Relaxed structures: Fm-3m Rh(100) on Fm-3m KH(100)

9 cells of Rh(100) on 4 of KH(100), with [01-1] along [011]; the film is strained by −1.2% and −1.2% in the plane and +1.1% along its normal. The learned potential PET-MAD placed the film on the substrate, for up to three pairs of terminations. DFT then relaxed up to 6 Å on each side of the interface, with the rest of the substrate held and the rest of the film rigid, and the same atoms of each slab alone.

The interface (H28K28Rh63), relaxed in r2SCAN+rVV10:
119
Lattice="7.9528 0 0 0 7.9528 0 0 0 44.8" pbc="T T F"
K 0 0 6.884
K 3.976 0 6.884
H 1.983 1.987 6.93
H 5.959 1.987 6.93
K 0 3.976 6.884
K 3.976 3.976 6.884
H 1.983 5.963 6.93
H 5.959 5.963 6.93
H 3.975 0.004 9.694
H 7.951 0.004 9.694
K 1.997 1.996 9.698
K 5.974 1.996 9.698
H 3.975 3.98 9.694
H 7.951 3.98 9.694
K 1.997 5.972 9.698
K 5.974 5.972 9.698
K 0 0 12.505
K 3.976 0 12.505
H 1.988 1.988 12.505
H 5.965 1.988 12.505
K 0 3.976 12.505
K 3.976 3.976 12.505
H 1.988 5.965 12.505
H 5.965 5.965 12.505
H 0 0 15.316
H 3.976 0 15.316
K 1.988 1.988 15.316
K 5.965 1.988 15.316
H 0 3.976 15.316
H 3.976 3.976 15.316
K 1.988 5.965 15.316
K 5.965 5.965 15.316
K 0 0 18.128
K 3.976 0 18.128
H 1.988 1.988 18.128
H 5.965 1.988 18.128
K 0 3.976 18.128
K 3.976 3.976 18.128
H 1.988 5.965 18.128
H 5.965 5.965 18.128
H 3.972 0.005 20.907
H 7.938 0.008 20.896
K 1.976 1.989 20.884
K 5.957 1.989 20.887
H 3.973 3.974 20.907
H 7.938 3.97 20.897
K 1.975 5.966 20.934
K 5.958 5.965 20.887
K 7.794 0.125 23.982
K 4.035 0.152 23.961
K 4.062 3.894 23.959
K 7.822 3.876 23.982
H 5.88 2.011 24.725
H 1.785 2.004 25.326
H 5.834 5.984 25.332
H 2.921 5.984 25.428
Rh 5.779 2.008 26.384
Rh 3.109 2.009 26.532
Rh 0.476 2.007 26.563
Rh 3.082 4.67 26.613
Rh 5.784 4.664 26.552
Rh 3.083 7.297 26.614
Rh 5.782 7.304 26.551
Rh 0.481 4.69 26.666
Rh 0.481 7.278 26.665
Rh 4.454 0.694 28.393
Rh 7.082 0.696 28.416
Rh 4.455 3.323 28.393
Rh 7.083 3.319 28.417
Rh 1.793 0.693 28.465
Rh 1.793 3.322 28.465
Rh 1.797 5.984 28.518
Rh 4.45 5.984 28.457
Rh 7.078 5.984 28.481
Rh 0.457 2.007 30.38
Rh 3.128 2.007 30.367
Rh 5.766 2.008 30.36
Rh 0.46 4.648 30.378
Rh 3.128 4.648 30.375
Rh 5.763 4.649 30.372
Rh 0.46 7.319 30.378
Rh 3.128 7.32 30.375
Rh 5.763 7.319 30.372
Rh 1.791 0.682 32.305
Rh 4.442 0.682 32.305
Rh 7.093 0.682 32.305
Rh 1.791 3.333 32.305
Rh 4.442 3.333 32.305
Rh 7.093 3.333 32.305
Rh 1.791 5.984 32.305
Rh 4.442 5.984 32.305
Rh 7.093 5.984 32.305
Rh 0.467 2.008 34.219
Rh 3.118 2.008 34.219
Rh 5.769 2.008 34.219
Rh 0.467 4.659 34.219
Rh 3.118 4.659 34.219
Rh 5.769 4.659 34.219
Rh 0.467 7.31 34.219
Rh 3.118 7.31 34.219
Rh 5.769 7.31 34.219
Rh 1.793 0.68 36.128
Rh 4.444 0.68 36.128
Rh 7.095 0.68 36.128
Rh 1.793 3.331 36.128
Rh 4.444 3.331 36.128
Rh 7.095 3.331 36.128
Rh 1.793 5.982 36.128
Rh 4.444 5.982 36.128
Rh 7.095 5.982 36.128
Rh 0.471 2.005 37.966
Rh 3.122 2.005 37.966
Rh 5.773 2.005 37.966
Rh 0.471 4.656 37.966
Rh 3.122 4.656 37.966
Rh 5.773 4.656 37.966
Rh 0.471 7.307 37.966
Rh 3.122 7.307 37.966
Rh 5.773 7.307 37.966

The strained slab of Fm-3m Rh(100) alone (Rh63), relaxed in r2SCAN+rVV10:
63
Lattice="7.9528 0 0 0 7.9528 0 0 0 25.6" pbc="T T F"
Rh 0.46 2.009 7.085
Rh 3.111 2.009 7.085
Rh 5.762 2.009 7.085
Rh 0.46 4.66 7.085
Rh 3.111 4.66 7.085
Rh 5.762 4.66 7.085
Rh 0.46 7.311 7.085
Rh 3.111 7.311 7.085
Rh 5.762 7.311 7.085
Rh 1.785 0.684 8.949
Rh 4.436 0.684 8.949
Rh 7.087 0.684 8.949
Rh 1.785 3.335 8.949
Rh 4.436 3.335 8.949
Rh 7.087 3.335 8.949
Rh 1.785 5.986 8.949
Rh 4.436 5.986 8.949
Rh 7.087 5.986 8.949
Rh 0.46 2.009 10.865
Rh 3.111 2.009 10.865
Rh 5.762 2.009 10.865
Rh 0.46 4.66 10.865
Rh 3.111 4.66 10.865
Rh 5.762 4.66 10.865
Rh 0.46 7.311 10.865
Rh 3.111 7.311 10.865
Rh 5.762 7.311 10.865
Rh 1.785 0.684 12.801
Rh 4.436 0.684 12.801
Rh 7.087 0.684 12.801
Rh 1.785 3.335 12.801
Rh 4.436 3.335 12.801
Rh 7.087 3.335 12.801
Rh 1.785 5.986 12.801
Rh 4.436 5.986 12.801
Rh 7.087 5.986 12.801
Rh 0.461 2.01 14.715
Rh 3.112 2.01 14.715
Rh 5.763 2.01 14.715
Rh 0.461 4.661 14.715
Rh 3.112 4.661 14.715
Rh 5.763 4.661 14.715
Rh 0.461 7.312 14.715
Rh 3.112 7.312 14.715
Rh 5.763 7.312 14.715
Rh 1.787 0.682 16.624
Rh 4.438 0.682 16.624
Rh 7.089 0.682 16.624
Rh 1.787 3.333 16.624
Rh 4.438 3.333 16.624
Rh 7.089 3.333 16.624
Rh 1.787 5.984 16.624
Rh 4.438 5.984 16.624
Rh 7.089 5.984 16.624
Rh 0.465 2.007 18.463
Rh 3.116 2.007 18.463
Rh 5.767 2.007 18.463
Rh 0.465 4.658 18.463
Rh 3.116 4.658 18.463
Rh 5.767 4.658 18.463
Rh 0.465 7.309 18.463
Rh 3.116 7.309 18.463
Rh 5.767 7.309 18.463
